Relaxed surfaces of La3Ni2B2N3 (I4/mmm)

Miller indices refer to the conventional cell with roughly a = 3.7 Å, c = 20.6 Å. A slab's termination, or an adsorbate's site, needn't be the most stable one. Unless it was free, the lattice is the bulk crystal's, which may come from another functional.

A (001) slab (4 B, 6 La, 6 N and 4 Ni atoms), relaxed in r2SCAN with the first 9 atoms held:
20
Lattice="3.7609 0 0 0 3.7609 0 0 0 32.9789" pbc="T T F"
La 0 0 12.616
N 1.88 1.88 12.675
N 0 0 15.218
La 1.88 1.88 15.218
La 0 0 17.82
N 1.88 1.88 17.761
B 1.88 1.88 19.206
Ni 1.88 0 20.188
Ni 0 1.88 20.188
N 0 0 7.754
La 1.88 1.88 7.901
B 0 0 9.192
Ni 1.88 0 10.22
Ni 0 1.88 10.22
B 1.88 1.88 11.232
B 0 0 21.197
La 1.88 1.88 22.539
N 0 0 22.654
N 1.88 1.88 24.986
La 0 0 25.111

A (112) slab (10 B, 15 La, 15 N and 10 Ni atoms), relaxed in r2SCAN:
50
Lattice="5.3187 0 0 0 10.2905 0 0 0 27.9776" pbc="T T F"
B 0 5.069 8.142
N 0 6.447 8.143
La 2.659 6.406 8.19
La 0 8.884 8.908
N 2.659 8.753 8.957
Ni 1.235 3.766 9.064
Ni 4.084 3.766 9.064
N 0 0.984 9.529
La 2.659 1.132 9.457
B 0 2.359 9.917
B 2.659 4.38 10.35
N 2.659 5.788 10.734
La 0 5.722 10.842
N 0 8.241 11.287
La 2.659 8.226 11.411
Ni 1.323 3.037 11.483
Ni 3.996 3.037 11.483
N 2.659 0.397 11.993
La 0 0.441 12.099
B 2.659 1.773 12.425
B 0 3.7 12.984
La 2.659 5.028 13.32
N 0 5.102 13.356
Ni 1.338 2.396 13.989
Ni 3.981 2.396 13.989
La 0 7.541 13.989
N 2.659 7.541 13.989
N 0 9.98 14.622
La 2.659 10.055 14.657
B 0 1.093 14.993
B 2.659 3.019 15.552
La 0 4.352 15.878
N 2.659 4.396 15.985
Ni 1.323 1.755 16.495
Ni 3.996 1.755 16.495
La 2.659 6.857 16.566
N 0 6.842 16.691
La 0 9.361 17.136
N 2.659 9.295 17.244
B 2.659 0.413 17.628
B 0 2.434 18.061
N 0 3.808 18.449
La 2.659 3.66 18.521
Ni 1.235 1.027 18.913
Ni 4.084 1.027 18.913
N 2.659 6.33 19.021
La 0 6.199 19.07
N 0 8.635 19.835
La 2.659 8.676 19.787
B 0 10.014 19.835

A (114) slab (20 B, 30 La, 30 N and 20 Ni atoms), relaxed in r2SCAN:
100
Lattice="5.3187 0 0 0 22.5487 0 0 0 27.3642" pbc="T T F"
La 0 0.113 7.853
N 2.659 0.25 8.064
B 0 6.368 8.588
B 2.659 17.66 8.607
La 2.659 2.371 8.923
La 2.659 7.645 8.922
N 0 7.714 8.887
La 0 18.85 8.89
N 2.659 19.002 8.875
N 0 2.132 9.023
La 0 13.828 9.095
Ni 1.231 4.923 9.226
Ni 4.088 4.923 9.226
N 2.659 13.487 9.197
Ni 1.417 16.227 9.28
Ni 3.902 16.227 9.28
B 0 3.382 9.745
N 0 21.268 9.79
B 2.659 14.71 9.876
La 2.659 21.305 9.958
N 2.659 9.674 10.225
La 0 9.844 10.186
B 2.659 5.212 10.622
B 0 16.52 10.704
La 2.659 12.131 11.231
N 0 12.182 11.188
N 2.659 1.001 11.268
N 2.659 6.493 11.302
N 0 17.863 11.299
La 0 1.032 11.38
Ni 1.32 3.674 11.414
Ni 3.999 3.674 11.414
La 0 6.408 11.391
La 2.659 17.771 11.417
Ni 1.322 14.967 11.501
Ni 3.997 14.967 11.501
B 2.659 2.219 12.029
B 0 13.388 11.997
N 0 8.751 12.371
La 0 20.08 12.438
N 2.659 20.074 12.444
La 2.659 8.674 12.491
B 0 3.982 13.034
B 2.659 15.332 13.142
N 2.659 10.914 13.621
Ni 1.342 2.501 13.682
Ni 3.977 2.501 13.682
La 2.659 5.21 13.682
N 0 5.269 13.706
La 0 11.009 13.669
Ni 1.334 13.775 13.682
Ni 3.985 13.775 13.682
La 0 16.541 13.695
N 2.659 16.636 13.743
N 0 22.281 13.658
La 2.659 22.34 13.683
B 2.659 12.218 14.222
B 0 1.02 14.33
La 0 7.471 14.926
N 2.659 7.476 14.921
La 2.659 18.876 14.873
N 0 18.799 14.993
B 2.659 2.783 15.335
B 0 14.162 15.367
Ni 1.32 1.328 15.95
Ni 3.999 1.328 15.95
La 2.659 9.779 15.947
Ni 1.322 12.583 15.863
Ni 3.997 12.583 15.863
La 0 3.969 15.984
La 0 21.143 15.973
N 2.659 4 16.097
N 0 9.687 16.066
La 2.659 15.42 16.133
N 2.659 21.057 16.062
N 0 15.368 16.177
B 0 11.031 16.66
B 2.659 22.338 16.742
N 2.659 17.876 17.139
La 0 17.707 17.178
La 2.659 6.245 17.406
B 2.659 12.84 17.488
B 0 1.62 17.62
N 0 6.282 17.575
Ni 1.231 0.079 18.138
Ni 4.088 0.079 18.138
Ni 1.417 11.323 18.085
Ni 3.902 11.323 18.085
N 2.659 14.063 18.167
N 0 2.87 18.341
La 0 13.722 18.269
La 2.659 2.631 18.441
La 2.659 19.905 18.442
N 2.659 8.548 18.489
La 0 8.701 18.474
N 0 19.836 18.477
B 2.659 9.89 18.757
B 0 21.182 18.776
N 2.659 4.751 19.3
La 0 4.888 19.511
